Relaxed surfaces of Ni2SbTe (P-6m2)

Miller indices refer to the conventional cell with roughly a = 3.9 Å, c = 5.2 Å. A slab's termination, or an adsorbate's site, needn't be the most stable one. Unless it was free, the lattice is the bulk crystal's, which may come from another functional.

A (10-11) slab (20 Ni, 10 Sb and 10 Te atoms), relaxed in r2SCAN with the first 18 atoms held:
40
Lattice="6.5407 0 0 -2.4048 7.5586 0 0 0 28.6106" pbc="T T F"
Ni 2.75 2.956 11.418
Ni 1.548 6.735 11.418
Sb 1.731 0.551 11.668
Sb 0.529 4.33 11.668
Ni 4.848 3.623 12.872
Ni 3.646 7.403 12.872
Te 2.597 2.907 14.056
Te 1.394 6.686 14.056
Ni 1.548 0.492 14.284
Ni 0.345 4.272 14.284
Sb 5.867 1.867 14.534
Sb 4.665 5.646 14.534
Ni 3.646 1.16 15.738
Ni 2.443 4.939 15.738
Te 1.394 0.444 16.922
Te 0.192 4.223 16.922
Ni 5.684 1.808 17.151
Ni 4.481 5.588 17.151
Te 0.429 0.224 7.986
Te -0.541 3.985 8.266
Sb 2.873 3.156 8.705
Sb 1.697 6.656 8.706
Ni 4.966 1.599 8.811
Ni 3.886 5.452 8.76
Ni 2.457 0.811 9.207
Ni 0.646 2.406 10.012
Ni -0.483 5.982 10.034
Te 3.783 5.371 11.241
Te 5.021 1.595 11.27
Sb 3.479 3.187 17.33
Sb 2.253 6.958 17.318
Ni 1.291 2.461 18.572
Ni 0.054 6.292 18.57
Ni 3.405 3.164 19.798
Ni 2.165 6.918 19.803
Te 5.573 1.681 19.858
Te 4.384 5.667 19.884
Sb 2.466 0.794 20.265
Sb 1.299 4.549 20.321
Ni -0.964 3.849 20.861

A (10-11) slab (10 Ni, 5 Sb and 5 Te atoms), relaxed in r2SCAN with the first 8 atoms held:
20
Lattice="3.966 0 0 1.983 6.2329 0 0 0 27.4059" pbc="T T F"
Te 3.966 5.249 11.19
Ni 1.983 3.517 11.418
Sb 3.966 1.817 11.668
Ni 1.983 5.719 12.872
Te 1.983 3.356 14.056
Ni 3.966 1.624 14.284
Sb 3.966 6.157 14.534
Ni 3.966 3.826 15.738
Ni 3.966 3.077 7.633
Te 3.966 0.71 8.099
Ni 3.966 5.413 8.662
Sb 1.983 3.726 8.82
Ni 1.983 1.37 9.994
Te 3.966 1.475 16.97
Ni 3.966 5.957 17.234
Sb 1.983 4.284 17.323
Ni 1.983 1.995 18.596
Ni 1.983 4.27 19.761
Te 3.966 5.842 19.912
Sb 3.966 2.684 20.245

A (0001) slab (12 Ni, 6 Sb and 6 Te atoms), relaxed in r2SCAN:
24
Lattice="3.966 0 0 0 6.8693 0 0 0 29.8836" pbc="T T F"
Te 1.983 1.181 7.169
Ni 0 0.148 8.486
Ni 1.983 3.231 8.627
Sb 1.983 5.674 9.453
Sb 0 2.313 9.784
Ni 0 6.819 10.998
Ni 1.983 3.504 11.116
Te 1.983 1.123 12.322
Te 0 4.613 12.329
Ni 1.983 3.448 13.663
Ni 0 6.868 13.656
Sb 0 2.296 14.927
Sb 1.983 5.73 14.957
Ni 0 0.013 16.22
Ni 1.983 3.433 16.227
Te 1.983 1.178 17.555
Te 0 4.557 17.561
Ni 0 0.069 18.768
Ni 1.983 3.384 18.885
Sb 1.983 5.748 20.1
Sb 0 2.24 20.431
Ni 0 6.665 21.256
Ni 1.983 3.582 21.397
Te 0 4.616 22.714

A (10-10) slab (10 Ni, 5 Sb and 5 Te atoms), relaxed in r2SCAN with the first 10 atoms held:
20
Lattice="3.966 0 0 0 5.2012 0 0 0 30.3083" pbc="T T F"
Ni 0 1.281 11.72
Ni 0 3.92 11.72
Sb 1.983 0 12.864
Te 0 2.601 14.009
Ni 1.983 1.281 15.154
Ni 1.983 3.92 15.154
Sb 0 0 16.299
Te 1.983 2.601 17.444
Ni 0 1.281 18.589
Ni 0 3.92 18.589
Te 0 2.601 7.247
Ni 1.983 1.331 8.434
Ni 1.983 3.87 8.434
Sb 0 0 9.337
Te 1.983 2.601 10.664
Sb 1.983 0 19.657
Te 0 2.601 20.995
Ni 1.983 1.249 21.877
Ni 1.983 3.952 21.877
Sb 0 0 23.036

A (10-12) slab (14 Ni, 7 Sb and 7 Te atoms), relaxed in r2SCAN with the first 10 atoms held:
28
Lattice="3.966 0 0 0 8.6162 0 0 0 27.411" pbc="T T F"
Ni 0 3.913 11.617
Ni 1.983 8.244 11.647
Te 1.983 5.622 11.978
Sb 0 8.105 13.36
Ni 1.983 1.175 13.69
Ni 0 5.506 13.721
Te 0 2.884 14.051
Sb 1.983 5.367 15.433
Ni 1.983 2.768 15.794
Ni 0 7.053 15.764
Sb 1.983 7.569 7.148
Ni 0 0.621 7.624
Te 1.983 2.42 7.63
Ni 1.983 5.018 7.74
Sb 0 4.94 9.186
Ni 0 2.358 9.533
Ni 1.983 6.68 9.621
Te 0 8.325 9.913
Sb 1.983 2.221 11.229
Te 1.983 0.151 16.163
Sb 0 2.652 17.478
Ni 1.983 4.253 17.835
Ni 0 0.073 17.871
Te 0 6.09 18.233
Ni 1.983 6.007 19.638
Sb 1.983 8.61 19.719
Ni 0 1.762 19.785
Te 1.983 3.378 20.301

A (20-21) slab (28 Ni, 14 Sb and 14 Te atoms), relaxed in r2SCAN with the first 18 atoms held:
56
Lattice="7.932 0 0 1.983 10.9547 0 0 0 25.6951" pbc="T T F"
Ni 1.983 5.079 11.205
Ni 5.949 5.079 11.205
Sb 3.966 3.503 11.89
Sb 7.932 3.503 11.89
Ni 1.983 7.584 12.032
Ni 5.949 7.584 12.032
Te 1.983 0.675 12.162
Te 5.949 0.675 12.162
Ni 1.983 10.018 12.836
Ni 5.949 10.018 12.836
Sb 3.966 8.442 13.521
Sb 7.932 8.442 13.521
Ni 3.966 1.568 13.663
Ni 7.932 1.568 13.663
Te 1.983 5.614 13.793
Te 5.949 5.614 13.793
Ni 3.966 4.002 14.466
Ni 7.932 4.002 14.466
Te 1.951 7.677 7.393
Te 5.984 7.676 7.392
Ni 3.968 6.207 8.205
Ni 7.935 6.105 8.277
Sb 2.119 4.538 8.483
Sb 5.817 4.54 8.486
Te 7.931 1.352 8.63
Te 3.967 1.583 8.808
Ni 3.964 8.585 8.878
Ni 7.935 8.567 8.889
Ni 7.935 3.702 9.358
Ni 1.969 0.117 9.68
Ni 5.964 0.114 9.684
Sb 1.987 9.513 10.192
Sb 5.947 9.54 10.164
Ni 2.1 2.619 10.389
Ni 5.834 2.619 10.389
Te 3.967 6.655 10.631
Te 7.931 6.689 10.655
Sb 1.98 2.431 15.044
Sb 5.952 2.455 15.045
Ni 3.942 6.535 15.29
Ni 7.954 6.532 15.272
Te 1.984 10.528 15.533
Te 5.948 10.587 15.493
Ni 3.972 8.986 15.992
Ni 7.925 8.991 15.996
Ni 1.984 0.551 16.792
Ni 5.949 0.565 16.779
Sb 1.976 7.523 16.789
Sb 5.954 7.592 16.875
Te 3.884 4.525 17.122
Te 8.018 4.536 17.148
Ni 1.985 2.899 17.499
Ni 5.95 2.939 17.474
Ni 5.944 5.416 17.927
Sb 3.985 1.41 18.261
Sb 7.915 1.413 18.264

A (11-21) slab (28 Ni, 14 Sb and 14 Te atoms), relaxed in r2SCAN:
56
Lattice="6.8693 0 0 0 11.1328 0 0 0 27.2502" pbc="T T F"
Sb 4.646 11.099 7.347
Te 5.634 3.044 7.897
Te 2.105 8.711 8.001
Ni 6.812 10.011 8.013
Ni 3.5 1.823 8.608
Sb 1.167 0.8 8.87
Te 2.02 3.937 8.931
Ni 6.849 7.597 8.899
Sb 4.619 6.383 8.959
Ni 3.334 10.586 9.527
Ni 6.73 5.119 9.676
Ni 4.312 3.931 9.847
Te 5.602 9.418 10.032
Ni 6.864 2.655 10.188
Ni 3.311 8.173 10.394
Sb 4.551 1.469 10.856
Sb 1.17 6.884 10.931
Ni 6.838 0.297 11.282
Ni 3.533 5.808 11.354
Te 2.188 10.156 11.765
Te 5.715 4.554 11.881
Ni 0.002 8.867 12.265
Ni 3.576 3.337 12.434
Sb 1.182 2.265 12.527
Sb 4.564 7.702 12.688
Ni 3.376 0.931 13.106
Ni 6.829 6.487 13.239
Te 2.296 5.217 13.623
Te 5.73 10.861 13.627
Ni 3.394 9.591 14.011
Ni 6.811 4.013 14.144
Sb 1.129 8.376 14.563
Sb 4.617 2.68 14.723
Ni 0.141 1.608 14.816
Ni 3.437 7.21 14.985
Te 2.28 0.391 15.369
Te 5.623 5.922 15.485
Ni 0.098 10.269 15.897
Ni 3.404 4.648 15.968
Sb 4.604 9.194 16.32
Sb 1.116 3.476 16.395
Ni 6.745 7.905 16.857
Ni 3.43 2.29 17.062
Te 2.168 6.66 17.218
Ni 0.877 1.014 17.403
Ni 3.296 10.959 17.574
Ni 6.768 5.491 17.723
Te 5.455 1.008 18.319
Sb 1.184 9.695 18.291
Sb 4.602 4.145 18.38
Ni 3.415 8.481 18.351
Ni 0.066 3.122 18.642
Ni 3.378 6.067 19.237
Te 5.54 7.367 19.249
Te 2.199 1.901 19.353
Sb 1.211 4.979 19.903

A (20-21) slab (56 Ni, 28 Sb and 28 Te atoms), relaxed in r2SCAN with the first 36 atoms held:
112
Lattice="11.1328 0 0 -2.8257 15.6102 0 0 0 25.6951" pbc="T T F"
Ni 4.644 2.856 11.205
Ni 3.938 6.758 11.205
Ni 3.232 10.661 11.205
Ni 2.525 14.564 11.205
Sb 3.447 0.624 11.89
Sb 2.741 4.527 11.89
Sb 2.034 8.429 11.89
Sb 1.328 12.332 11.89
Ni 7.11 3.302 12.032
Ni 6.403 7.205 12.032
Ni 5.697 11.107 12.032
Ni 4.99 15.01 12.032
Te 0.311 2.071 12.162
Te -0.396 5.974 12.162
Te -1.102 9.877 12.162
Te -1.809 13.779 12.162
Ni 9.504 3.736 12.836
Ni 8.798 7.638 12.836
Ni 8.092 11.541 12.836
Ni 7.385 15.443 12.836
Sb 8.307 1.504 13.521
Sb 7.601 5.406 13.521
Sb 6.894 9.309 13.521
Sb 6.188 13.211 13.521
Ni 1.543 0.279 13.663
Ni 0.837 4.182 13.663
Ni 0.13 8.084 13.663
Ni -0.576 11.987 13.663
Te 5.171 2.951 13.793
Te 4.464 6.854 13.793
Te 3.758 10.756 13.793
Te 3.051 14.659 13.793
Ni 3.938 0.713 14.466
Ni 3.232 4.615 14.466
Ni 2.525 8.518 14.466
Ni 1.819 12.421 14.466
Te 5.883 11.123 7.337
Te 5.174 15.065 7.341
Te 7.284 3.327 7.379
Te 6.577 7.242 7.379
Sb 2.787 10.611 7.811
Sb 2.079 14.451 7.838
Ni 4.741 8.906 8.146
Ni 4.088 12.837 8.078
Ni 6.148 1.124 8.154
Ni 5.455 5.019 8.211
Sb 4.152 2.862 8.444
Sb 3.479 6.586 8.459
Te 1.565 0.26 8.749
Te 0.143 8.113 8.745
Te 0.906 4.194 8.819
Te -0.494 12.001 8.772
Ni 8.506 1.545 8.889
Ni 7.798 5.443 8.899
Ni 7.093 9.34 8.889
Ni 6.394 13.252 8.885
Ni 4.035 0.575 9.447
Ni 2.567 8.7 9.443
Ni 2.006 12.441 9.454
Ni -0.18 1.965 9.685
Ni -0.888 5.902 9.682
Ni -1.605 9.788 9.669
Ni -2.308 13.689 9.671
Sb 9.078 3.661 10.174
Sb 8.353 7.559 10.187
Sb 7.647 11.462 10.182
Sb 6.94 15.361 10.187
Ni 2.26 2.456 10.364
Ni 1.566 6.301 10.363
Ni 0.788 10.261 10.445
Ni 0.103 14.08 10.439
Te 4.411 12.889 10.54
Te 6.556 1.178 10.586
Te 5.849 5.086 10.63
Te 5.133 9.001 10.58
Sb 2.047 2.387 15.037
Sb 1.341 6.279 15.038
Sb 0.655 10.191 15.046
Sb -0.073 14.106 15.043
Ni 6.421 1.16 15.302
Ni 5.718 5.071 15.306
Ni 5.031 8.951 15.281
Ni 4.317 12.893 15.289
Te 10.016 3.829 15.528
Te 9.316 7.737 15.535
Te 8.671 11.644 15.496
Te 7.901 15.53 15.532
Ni 8.843 1.594 15.972
Ni 8.136 5.51 15.973
Ni 7.454 9.423 15.988
Ni 6.746 13.298 15.986
Ni 0.187 2.051 16.785
Sb 7.059 3.292 16.767
Ni -0.504 5.95 16.791
Sb 6.355 7.223 16.783
Ni -1.186 9.86 16.79
Ni -1.916 13.762 16.795
Sb 4.947 14.981 16.777
Sb 5.738 11.111 16.887
Te 3.746 4.693 17.143
Te 3.085 8.517 17.13
Te 2.334 12.612 17.118
Te 4.448 0.822 17.151
Ni 2.556 2.479 17.436
Ni 1.844 6.343 17.463
Ni 1.149 10.282 17.471
Ni 0.419 14.218 17.468
Ni 3.576 10.726 17.891
Sb 1.421 0.278 18.258
Sb 0.721 4.141 18.256
Sb 0.021 8.06 18.255
Sb -0.687 11.969 18.255
